Relaxed structures from a DFT study of the surface groups on GaAs(110), with one OH on each top Ga and one H on each top As

They can include metastable forms, forms that only their symmetry keeps from distorting, and reference structures, such as a clean host or a free molecule. Many lattices were held, and may come from another functional. Learned potentials proposed many of the starting structures, and made any amorphous part.

A slab (30 As, 30 Ga, 24 H and 12 O atoms), relaxed in r2SCAN+rVV10 with the first 42 atoms held:
96
Lattice="11.9803 0 0 0 11.2952 0 0 0 22" pbc="T T F"
H 0.693 4.458 4.755
H 4.683 4.457 4.753
H 8.671 4.458 4.75
H 0.688 10.106 4.752
H 4.677 10.106 4.75
H 8.676 10.107 4.751
O 3.862 4.509 5.254
O 7.853 4.507 5.255
O 11.853 4.505 5.257
O 3.858 10.156 5.255
O 7.857 10.155 5.255
O 11.848 10.156 5.254
H 2.028 2.266 5.614
H 6.022 2.264 5.613
H 10.014 2.266 5.614
H 2.027 7.912 5.613
H 6.022 7.912 5.613
H 10.016 7.911 5.613
Ga 0.007 5.607 6.692
Ga 4 5.609 6.69
Ga 7.993 5.608 6.691
Ga 0.006 11.257 6.69
Ga 3.999 11.257 6.69
Ga 7.994 11.256 6.69
As 2.003 1.36 6.815
As 5.997 1.359 6.815
As 9.991 1.36 6.816
As 2.004 7.007 6.815
As 5.997 7.007 6.815
As 9.991 7.006 6.815
As 0 4.254 8.742
As 3.993 4.253 8.738
As 7.986 4.253 8.738
As -0.001 9.901 8.738
As 3.993 9.901 8.738
As 7.987 9.9 8.738
Ga 1.995 2.848 8.765
Ga 5.989 2.847 8.764
Ga 9.982 2.848 8.765
Ga 1.995 8.495 8.765
Ga 5.989 8.495 8.764
Ga 9.983 8.493 8.764
Ga 3.989 0.004 10.746
Ga 7.987 0.004 10.745
Ga 11.979 0.006 10.744
As 1.995 1.421 10.746
As 5.988 1.419 10.745
As 9.982 1.421 10.746
Ga 3.989 5.652 10.745
Ga 7.987 5.652 10.745
Ga 11.979 5.654 10.746
As 1.995 7.07 10.747
As 5.988 7.067 10.746
As 9.982 7.068 10.746
Ga 1.995 2.852 12.727
Ga 5.987 2.851 12.726
Ga 9.98 2.851 12.726
Ga 1.996 8.501 12.727
Ga 5.987 8.499 12.727
Ga 9.98 8.498 12.727
As 3.992 4.261 12.756
As 7.985 4.259 12.753
As 11.978 4.259 12.752
As 3.992 9.91 12.757
As 7.985 9.907 12.753
As 11.978 9.906 12.751
As 2.003 1.368 14.681
As 6 1.37 14.68
As 9.993 1.368 14.679
As 2.004 7.017 14.68
As 6 7.015 14.68
As 9.992 7.014 14.68
Ga 0.008 5.614 14.803
Ga 4 5.619 14.809
Ga 7.996 5.614 14.804
Ga 0.006 11.26 14.802
Ga 4.002 11.268 14.81
Ga 7.996 11.264 14.805
H 2.021 2.278 15.881
H 6.026 2.281 15.88
H 10.017 2.277 15.88
H 2.024 7.926 15.881
H 6.025 7.925 15.881
H 10.015 7.923 15.881
O 3.864 4.512 16.249
O 7.856 4.506 16.244
O 11.857 4.504 16.242
O 11.849 10.148 16.239
O 7.855 10.157 16.245
O 3.869 10.16 16.251
H 4.688 4.468 16.749
H 4.694 10.116 16.748
H 8.676 10.114 16.75
H 0.694 4.475 16.752
H 8.673 4.468 16.753
H 0.683 10.12 16.754

A slab (30 As, 30 Ga, 24 H and 12 O atoms), relaxed in rev-vdW-DF2 with the first 42 atoms held:
96
Lattice="11.9803 0 0 0 11.2952 0 0 0 22" pbc="T T F"
H 0.693 4.458 4.755
H 4.683 4.457 4.753
H 8.671 4.458 4.75
H 0.688 10.106 4.752
H 4.677 10.106 4.75
H 8.676 10.107 4.751
O 3.862 4.509 5.254
O 7.853 4.507 5.255
O 11.853 4.505 5.257
O 3.858 10.156 5.255
O 7.857 10.155 5.255
O 11.848 10.156 5.254
H 2.028 2.266 5.614
H 6.022 2.264 5.613
H 10.014 2.266 5.614
H 2.027 7.912 5.613
H 6.022 7.912 5.613
H 10.016 7.911 5.613
Ga 0.007 5.607 6.692
Ga 4 5.609 6.69
Ga 7.993 5.608 6.691
Ga 0.006 11.257 6.69
Ga 3.999 11.257 6.69
Ga 7.994 11.256 6.69
As 2.003 1.36 6.815
As 5.997 1.359 6.815
As 9.991 1.36 6.816
As 2.004 7.007 6.815
As 5.997 7.007 6.815
As 9.991 7.006 6.815
As 0 4.254 8.742
As 3.993 4.253 8.738
As 7.986 4.253 8.738
As -0.001 9.901 8.738
As 3.993 9.901 8.738
As 7.987 9.9 8.738
Ga 1.995 2.848 8.765
Ga 5.989 2.847 8.764
Ga 9.982 2.848 8.765
Ga 1.995 8.495 8.765
Ga 5.989 8.495 8.764
Ga 9.983 8.493 8.764
As 1.992 1.431 10.783
As 5.986 1.431 10.782
As 9.979 1.431 10.783
Ga 3.989 5.644 10.781
Ga 7.982 5.644 10.781
Ga 11.976 5.644 10.784
As 1.993 7.08 10.783
As 5.986 7.079 10.783
As 9.979 7.079 10.783
Ga 3.989 11.291 10.781
Ga 7.982 11.291 10.781
Ga 11.975 11.291 10.781
Ga 1.988 2.846 12.799
Ga 5.981 2.848 12.798
Ga 9.974 2.847 12.799
As 3.985 4.274 12.832
As 7.978 4.274 12.833
As 11.972 4.273 12.835
Ga 1.988 8.496 12.799
Ga 5.981 8.496 12.799
Ga 9.974 8.494 12.799
As 3.986 9.923 12.834
As 7.979 9.922 12.834
As 11.972 9.921 12.833
As 1.998 1.373 14.785
As 5.992 1.376 14.784
As 9.985 1.374 14.785
As 1.999 7.023 14.784
As 5.992 7.022 14.784
As 9.986 7.021 14.785
Ga 0.002 5.611 14.927
Ga 3.994 5.612 14.925
Ga 7.987 5.611 14.926
Ga 0.001 11.258 14.926
Ga 3.995 11.26 14.927
Ga 7.987 11.26 14.926
H 2.026 2.313 15.98
H 6.022 2.316 15.979
H 10.014 2.313 15.981
H 2.028 7.962 15.98
H 6.021 7.961 15.98
H 10.014 7.96 15.98
O 3.844 4.471 16.357
O 7.834 4.47 16.357
O 11.835 4.469 16.359
O 3.849 10.118 16.359
O 7.834 10.119 16.359
O 11.83 10.116 16.357
H 0.682 4.433 16.873
H 4.671 4.43 16.869
H 8.66 4.43 16.873
H 0.675 10.079 16.873
H 4.678 10.078 16.869
H 8.662 10.077 16.871

A slab (30 As, 30 Ga, 24 H and 12 O atoms), relaxed in PBEsol with the first 42 atoms held:
96
Lattice="11.9803 0 0 0 11.2952 0 0 0 22" pbc="T T F"
H 0.693 4.458 4.755
H 4.683 4.457 4.753
H 8.671 4.458 4.75
H 0.688 10.106 4.752
H 4.677 10.106 4.75
H 8.676 10.107 4.751
O 3.862 4.509 5.254
O 7.853 4.507 5.255
O 11.853 4.505 5.257
O 3.858 10.156 5.255
O 7.857 10.155 5.255
O 11.848 10.156 5.254
H 2.028 2.266 5.614
H 6.022 2.264 5.613
H 10.014 2.266 5.614
H 2.027 7.912 5.613
H 6.022 7.912 5.613
H 10.016 7.911 5.613
Ga 0.007 5.607 6.692
Ga 4 5.609 6.69
Ga 7.993 5.608 6.691
Ga 0.006 11.257 6.69
Ga 3.999 11.257 6.69
Ga 7.994 11.256 6.69
As 2.003 1.36 6.815
As 5.997 1.359 6.815
As 9.991 1.36 6.816
As 2.004 7.007 6.815
As 5.997 7.007 6.815
As 9.991 7.006 6.815
As 0 4.254 8.742
As 3.993 4.253 8.738
As 7.986 4.253 8.738
As -0.001 9.901 8.738
As 3.993 9.901 8.738
As 7.987 9.9 8.738
Ga 1.995 2.848 8.765
Ga 5.989 2.847 8.764
Ga 9.982 2.848 8.765
Ga 1.995 8.495 8.765
Ga 5.989 8.495 8.764
Ga 9.983 8.493 8.764
As 1.994 1.42 10.748
As 5.987 1.42 10.747
As 9.981 1.42 10.748
Ga 3.99 5.649 10.75
As 1.994 7.068 10.748
As 5.987 7.068 10.748
As 9.981 7.068 10.748
Ga 3.99 0.002 10.75
Ga 7.984 0.002 10.75
Ga 11.977 0.002 10.75
Ga 7.983 5.65 10.75
Ga 11.977 5.65 10.753
Ga 1.993 2.849 12.732
Ga 9.979 2.85 12.732
Ga 5.986 2.851 12.731
Ga 1.993 8.498 12.731
Ga 5.986 8.498 12.731
Ga 9.979 8.497 12.732
As 3.99 4.262 12.767
As 7.983 4.262 12.767
As 11.977 4.261 12.768
As 3.99 9.91 12.767
As 7.983 9.91 12.767
As 11.977 9.909 12.767
As 2.003 1.362 14.683
As 5.997 1.365 14.681
As 9.99 1.362 14.681
As 2.003 7.012 14.681
As 5.996 7.011 14.681
As 9.99 7.009 14.682
Ga 0.005 5.614 14.828
Ga 3.997 5.616 14.827
Ga 7.99 5.614 14.827
Ga 0.004 11.261 14.826
Ga 3.999 11.263 14.828
Ga 7.99 11.263 14.827
H 2.03 2.288 15.885
H 6.027 2.29 15.884
H 10.02 2.288 15.884
H 2.031 7.937 15.884
H 6.026 7.937 15.884
H 10.019 7.935 15.885
O 3.851 4.532 16.282
O 7.841 4.529 16.28
O 11.844 4.528 16.282
O 3.858 10.178 16.283
O 7.841 10.179 16.282
O 11.837 10.174 16.279
H 0.705 4.488 16.772
H 4.694 4.483 16.769
H 8.68 4.483 16.773
H 0.695 10.133 16.774
H 4.701 10.131 16.768
H 8.682 10.129 16.771
